Relaxed point defects in Ca3Cd2O5 (C2/m)

Each is one defect in a periodic cell, named by the atoms that it adds and removes. Nearby atoms may have rearranged, and its site needn't be the most stable one. Unless it was free, the lattice is the bulk crystal's, which may come from another functional.

One interstitial H atom (Ca24Cd16HO40, charge -1), loosely relaxed in r2SCAN+rVV10:
81
Lattice="-0.0301 0 10.5673 -10.589 0 0.03 5.2794 -9.4973 5.2687" pbc="T T T"
O -8.479 0 1.054
Ca -3.197 -0.004 1.085
O -6.372 -2.38 2.105
Cd -1.077 -2.374 2.131
Cd -6.369 -0.004 2.125
Cd 1.061 -4.755 3.149
O 1.063 -2.389 3.159
Cd -4.215 -2.297 3.193
O -4.073 -4.465 3.387
Ca 3.169 -7.153 4.183
O -2.154 -7.113 4.25
O -7.412 -4.763 4.238
Ca -7.395 -2.379 4.219
O -7.423 -0.018 4.232
Ca -2.054 -4.721 4.252
O -2.05 -2.32 4.28
O -0.019 -9.487 5.287
O -5.307 -7.12 5.269
Ca -0.021 -7.124 5.279
Ca -5.288 -4.733 5.291
O 0.025 -4.748 5.301
O -5.344 -2.354 5.335
Ca 0.016 -2.367 5.285
O -10.573 0 5.295
O 2.095 -7.127 6.319
Ca 2.101 -4.753 6.34
O -8.476 -2.38 6.343
Ca -3.218 -2.375 6.342
O -3.259 -0.044 6.281
Ca -3.222 -7.123 6.359
O -3.169 -4.754 6.374
Ca -8.497 -0.004 6.371
O 4.216 -9.491 7.372
Cd -6.372 -7.116 7.426
O -1.079 -7.131 7.376
O -6.388 -4.754 7.38
Cd -1.071 -4.757 7.424
Cd -6.368 -2.373 7.425
O -1.073 -2.384 7.398
Cd -1.112 -0.092 7.407
Cd 1.043 -7.117 8.435
Cd -4.24 -4.744 8.436
O 1.039 -4.739 8.446
Cd 1.051 -2.371 8.44
Cd -4.261 -9.494 8.459
O 1.035 -9.494 8.453
O -4.274 -7.139 8.467
O -4.243 -2.338 8.452
O -9.531 -0.004 8.485
Ca 3.189 -9.479 9.498
Ca -2.136 -7.12 9.477
O 3.153 -7.112 9.511
O -2.128 -4.752 9.55
Ca -7.412 -4.746 9.497
O -7.442 -2.366 9.539
Ca -2.134 -2.395 9.512
O -2.167 -0.036 9.583
O -5.302 -4.675 10.41
O -0.039 -7.121 10.519
Ca -0.054 -9.495 10.559
Ca -0.033 -4.753 10.571
Ca -5.315 -2.363 10.564
O -0.024 -2.378 10.564
Ca -0.036 -0.005 10.554
Ca -5.332 -7.098 10.667
O -3.1 -7.186 11.552
Ca 2.018 -7.148 11.611
O 2.11 -4.754 11.597
O -3.202 -2.372 11.604
Ca -3.29 -4.769 11.714
Ca -8.521 -2.375 11.655
H -4.966 -5.905 12.453
O -1.094 -9.495 12.688
O 3.961 -7.43 12.659
Cd -1.109 -7.123 12.685
Cd -6.38 -4.736 12.711
O -1.084 -4.745 12.682
Cd 1.038 -9.496 13.708
Cd -4.301 -7.12 13.723
O 0.98 -7.124 13.735
Ca -2.139 -9.488 14.778

One interstitial H atom (Ca24Cd16HO40, atomic moments summing to 0.8 μB), loosely relaxed in r2SCAN+rVV10:
81
Lattice="-0.0301 0 10.5673 -10.589 0 0.03 5.2794 -9.4973 5.2687" pbc="T T T"
O -5.28 -0.001 0.015
Ca 0 -0.002 0.003
Ca -3.193 -0.007 1.084
O -6.365 -2.358 2.127
Cd -1.068 -2.363 2.124
O -4.293 -4.689 3.193
Cd 1.063 -4.728 3.162
Cd -4.242 -2.363 3.172
O 1.055 -2.358 3.171
Ca 3.172 -7.115 4.204
Ca -2.114 -4.761 4.21
Ca -7.407 -2.365 4.232
Ca -2.118 -0.007 4.213
O -7.433 -4.742 4.266
O -2.134 -2.378 4.255
O -2.08 -7.163 4.392
O -5.314 -7.118 5.293
Ca 0.013 -7.119 5.306
Ca -5.317 -4.738 5.307
O -0.013 -4.742 5.284
O -5.319 -2.365 5.313
Ca -0.015 -2.371 5.281
Ca -5.31 -0.003 5.293
O -0.03 -0.002 5.282
O -3.199 -9.495 6.339
O 2.121 -7.123 6.323
O -3.197 -4.742 6.335
Ca -3.221 -7.118 6.388
Ca 2.083 -4.74 6.351
O -8.487 -2.371 6.353
Ca -3.215 -2.371 6.366
Cd -1.086 -9.492 7.401
O 4.215 -9.496 7.382
Cd -6.383 -7.118 7.423
O -1.061 -7.117 7.403
O -6.376 -4.742 7.416
Cd -1.084 -4.741 7.403
Cd -6.38 -2.363 7.427
O -1.079 -2.368 7.396
Cd -1.092 -0.006 7.403
Cd 1.043 -7.117 8.44
O 1.036 -4.741 8.448
Cd 1.04 -2.362 8.438
Cd -4.255 -9.493 8.463
O 1.033 -9.496 8.451
O -4.28 -7.119 8.46
Cd -4.257 -4.741 8.462
O -4.262 -2.367 8.469
Cd -4.25 -0.005 8.461
O -2.141 -9.495 9.525
Ca -2.122 -7.119 9.476
O 3.128 -7.123 9.51
Ca -7.423 -4.741 9.512
O -2.145 -4.742 9.529
O -7.441 -2.371 9.543
Ca -2.126 -2.372 9.5
Ca -7.416 0.001 9.523
Ca -5.351 -7.12 10.557
O -0.026 -7.118 10.567
O -5.327 -4.744 10.581
Ca -0.024 -4.737 10.555
Ca -5.325 -2.372 10.585
O -0.022 -2.365 10.552
O -3.258 -7.163 11.475
Ca -3.234 -9.495 11.639
O 2.083 -9.491 11.6
Ca 2.074 -7.115 11.629
O 2.091 -4.742 11.596
O -3.206 -2.378 11.61
Ca -3.227 -4.766 11.657
Ca -8.522 -2.365 11.663
O -1.097 -9.471 12.681
O -6.404 -7.119 12.692
Cd -1.01 -7.133 12.662
Cd -6.405 -4.727 12.702
O -1.049 -4.689 12.67
H -2.673 -6.373 13.254
O 1.029 -7.118 13.738
O -4.274 -9.471 13.75
Cd -4.365 -7.133 13.759
O 3.135 -9.49 14.801

One interstitial H atom (Ca48Cd32HO80, charge +1), relaxed in r2SCAN+rVV10:
161
Lattice="-0.0301 -9.4973 10.5673 0.0301 -9.4973 -10.5673 10.589 -9.4973 -0.03" pbc="T T T"
O 5.322 -14.241 -10.579
O 7.44 -16.622 -9.552
Ca 2.122 -11.93 -9.516
O 9.558 -18.996 -8.477
Cd 9.538 -16.616 -8.479
Cd 4.264 -14.25 -8.461
O 4.255 -11.824 -8.481
Cd 6.378 -16.62 -7.426
O 6.374 -14.245 -7.415
O 1.077 -11.826 -7.41
Cd 0.913 -9.509 -7.221
Ca 8.465 -18.995 -6.368
Ca 8.512 -14.249 -6.382
Ca 3.211 -11.868 -6.38
O 3.164 -9.498 -6.445
O 8.491 -16.624 -6.346
O 3.192 -14.233 -6.35
Ca 10.594 -21.388 -5.292
O 5.312 -16.616 -5.303
Ca 10.596 -16.605 -5.296
O 0.021 -14.242 -5.287
Ca 5.312 -14.244 -5.301
O 5.313 -11.861 -5.316
Ca 5.32 -9.497 -5.285
O 10.562 -18.996 -5.24
O 7.42 -18.995 -4.263
O 2.142 -16.618 -4.252
O 7.429 -14.245 -4.268
O 2.135 -11.863 -4.264
O 2.135 -7.132 -4.265
Ca 7.403 -21.372 -4.227
Ca 7.404 -16.618 -4.227
Ca 2.118 -14.244 -4.22
Ca 7.414 -11.873 -4.231
Ca 2.116 -9.497 -4.205
Cd 9.533 -23.749 -3.188
O 9.538 -21.377 -3.194
O 4.259 -18.994 -3.194
Cd 9.522 -18.995 -3.158
Cd 4.246 -16.61 -3.185
O 9.54 -16.612 -3.195
O 4.25 -14.24 -3.192
Cd 9.534 -14.241 -3.187
Cd 4.244 -11.871 -3.179
O 9.545 -11.868 -3.198
O 4.241 -9.497 -3.2
Cd 4.242 -7.122 -3.179
O 6.355 -21.363 -2.127
Cd 6.378 -18.994 -2.149
Cd 1.072 -16.617 -2.137
O 6.356 -16.626 -2.127
O 1.067 -14.244 -2.119
Cd 6.367 -14.246 -2.144
Cd 1.071 -11.869 -2.126
O 6.356 -11.874 -2.134
O 1.073 -9.496 -2.116
Cd 6.361 -9.497 -2.141
Cd 1.071 -7.123 -2.125
O 1.067 -4.749 -2.118
O 8.468 -23.742 -1.063
Ca 8.491 -21.371 -1.098
Ca 3.239 -18.992 -1.145
O 8.476 -18.994 -1.057
O 3.179 -16.621 -1.051
Ca 8.493 -16.615 -1.098
Ca 3.203 -14.235 -1.099
O 8.469 -14.245 -1.062
O 3.179 -11.871 -1.056
Ca 8.484 -11.878 -1.103
Ca 3.203 -9.496 -1.082
O 8.459 -9.497 -1.068
O 3.177 -7.121 -1.056
Ca 3.201 -4.754 -1.095
Ca 10.52 -9.494 -0.063
Ca 10.582 -23.733 -0.042
Ca 5.3 -21.372 -0.021
O 10.588 -21.369 -0.031
O 5.299 -18.995 0.003
O -0.001 -16.622 -0.005
Ca 5.298 -16.618 -0.02
O 5.291 -14.251 -0.01
Ca 10.586 -14.251 -0.038
Ca 5.293 -11.871 -0.018
Ca 0.019 -9.496 -0.002
O 5.296 -9.497 -0.018
O -0.001 -7.121 0.001
Ca 5.293 -7.123 -0.019
O 0.004 -2.366 -0.001
O 2.076 -18.988 0.923
O 7.414 -21.367 1.026
Ca 7.444 -18.995 1.049
O 7.412 -16.622 1.026
Ca 2.086 -16.535 1.034
O 2.119 -14.241 1.031
O 7.41 -11.871 1.016
O 2.126 -9.496 1.03
O 2.12 -4.744 1.034
Ca 7.394 -23.746 1.053
Ca 7.394 -14.244 1.053
Ca 2.1 -11.867 1.067
Ca 7.377 -9.497 1.054
Ca 2.1 -7.123 1.067
H 2.401 -18.88 1.831
O 9.535 -23.749 2.082
Cd 9.533 -21.369 2.1
O 9.549 -18.994 2.084
O 4.214 -16.68 2.08
Cd 9.532 -16.619 2.1
Cd 4.235 -14.242 2.106
O 9.533 -14.241 2.083
O 4.235 -11.873 2.095
Cd 9.507 -11.878 2.089
Cd 4.223 -9.496 2.108
O 4.234 -7.121 2.094
Cd 4.494 -19.007 2.167
O 1.05 -16.678 3.146
Cd 6.347 -11.873 3.142
Cd 6.386 -21.397 3.154
O 6.443 -18.995 3.199
Cd 6.382 -16.596 3.152
Cd 1.05 -14.24 3.16
O 6.342 -14.25 3.152
O 1.055 -11.873 3.171
Cd 1.067 -9.496 3.157
O 6.338 -9.498 3.154
O 1.056 -7.12 3.171
Cd 1.051 -4.753 3.16
O 8.475 -21.377 4.226
Ca 8.518 -18.995 4.201
Ca 3.179 -16.627 4.182
O 8.474 -16.614 4.225
O 3.16 -14.26 4.214
Ca 8.48 -14.244 4.185
Ca 3.186 -11.873 4.194
O 8.46 -11.869 4.221
O 3.163 -9.497 4.234
Ca 3.187 -7.121 4.194
O 5.282 -16.631 5.249
O -0.007 -14.252 5.278
Ca 5.281 -14.248 5.265
Ca -0.004 -11.875 5.286
O 5.281 -11.876 5.264
O 0.003 -9.498 5.295
Ca 5.273 -9.497 5.266
Ca -0.005 -7.119 5.286
O 7.397 -18.995 6.306
Ca 7.383 -16.62 6.334
Ca 2.088 -14.249 6.348
O 7.397 -14.247 6.299
O 2.112 -11.874 6.316
Ca 2.085 -9.497 6.346
Cd 9.508 -18.995 7.374
O 9.513 -16.624 7.368
O 4.218 -14.25 7.376
Cd 4.214 -11.88 7.384
O 6.325 -16.618 8.432
Cd 6.335 -14.246 8.423
Cd 1.043 -11.873 8.434
O 1.047 -9.496 8.472
Ca 8.452 -16.613 9.462
O 3.148 -11.864 9.522
